Relaxed crystal structures

Ti2Ge3 (Fmmm), relaxed in r2SCAN:
{"group": "Fmmm", "cell": {"a": 7.407, "b": 7.022, "c": 12.589}, "sites": [["Ti", "8f", 0.25, 0.25, 0.25], ["Ti", "8h", 0, 0.2246, 0], ["Ge", "8i", 0, 0, 0.1812], ["Ge", "16n", 0.1893, 0, 0.4022]]}

Ti2Ge3 (Immm), relaxed in r2SCAN:
{"group": "Immm", "cell": {"a": 3.577, "b": 7.044, "c": 6.535}, "sites": [["Ti", "4g", 0, 0.2316, 0], ["Ge", "4j", 0.5, 0, 0.1946], ["Ge", "2c", 0.5, 0.5, 0]]}

Zr2Si3 (Fmmm), relaxed in r2SCAN:
{"group": "Fmmm", "cell": {"a": 7.205, "b": 7.553, "c": 12.608}, "sites": [["Zr", "8f", 0.25, 0.25, 0.25], ["Zr", "8h", 0, 0.2265, 0], ["Si", "8i", 0, 0, 0.182], ["Si", "16n", 0.2013, 0, 0.406]]}

Ti2Sn3 (Fmmm), relaxed in r2SCAN:
{"group": "Fmmm", "cell": {"a": 8.409, "b": 7.239, "c": 14.049}, "sites": [["Ti", "8f", 0.25, 0.25, 0.25], ["Ti", "8h", 0, 0.2158, 0], ["Sn", "8i", 0, 0, 0.183], ["Sn", "16n", 0.183, 0, 0.4]]}

Zr2Ge3 (Fmmm), relaxed in r2SCAN:
{"group": "Fmmm", "cell": {"a": 7.605, "b": 7.517, "c": 13.067}, "sites": [["Zr", "8f", 0.25, 0.25, 0.25], ["Zr", "8h", 0, 0.2279, 0], ["Ge", "8i", 0, 0, 0.1803], ["Ge", "16n", 0.194, 0, 0.4042]]}

Ti2Si3 (Immm), relaxed in r2SCAN:
{"group": "Immm", "cell": {"a": 3.464, "b": 7.087, "c": 5.986}, "sites": [["Ti", "4g", 0, 0.2314, 0], ["Si", "4j", 0.5, 0, 0.1964], ["Si", "2c", 0.5, 0.5, 0]]}

Zr2Ge3 (Immm), relaxed in r2SCAN:
{"group": "Immm", "cell": {"a": 3.737, "b": 7.528, "c": 6.684}, "sites": [["Zr", "4g", 0, 0.2333, 0], ["Ge", "4j", 0.5, 0, 0.1948], ["Ge", "2c", 0.5, 0.5, 0]]}
